Relaxed structures from a DFT study of gaseous CoI(CO)2; name: dicarbonyliodocobalt

They can include metastable forms and fragments. An ion may have rearranged or come apart. Learned potentials proposed many of the starting structures.

The neutral form of CoI(CO)2 (2 C, 1 Co, 1 I and 2 O atoms, triplet), relaxed in ωB97X-D3(BJ):
6
pbc="F F F"
Co -0.179 0.218 -0.535
I -0.89 1.131 -2.694
C -1.182 0.054 1.07
O -1.808 -0.026 2.006
C 1.519 -0.484 -0.05
O 2.54 -0.894 0.203

The cation of CoI(CO)2 (2 C, 1 Co, 1 I and 2 O atoms, charge +1, quartet), relaxed in ωB97X-D3(BJ):
6
pbc="F F F"
Co -0.019 0.041 -0.07
I -0.679 0.958 -2.192
C -1.614 0.204 1.171
O -2.528 0.323 1.799
C 1.894 -0.598 -0.265
O 2.945 -0.928 -0.442

The anion of CoI(CO)2 (2 C, 1 Co, 1 I and 2 O atoms, charge -1, doublet), relaxed in ωB97X-D3(BJ):
6
pbc="F F F"
Co -0.229 0.094 -0.577
I -1.103 0.48 -2.909
C -1.027 0.119 0.995
O -1.476 0.119 2.062
C 1.398 -0.283 -0.009
O 2.437 -0.53 0.438
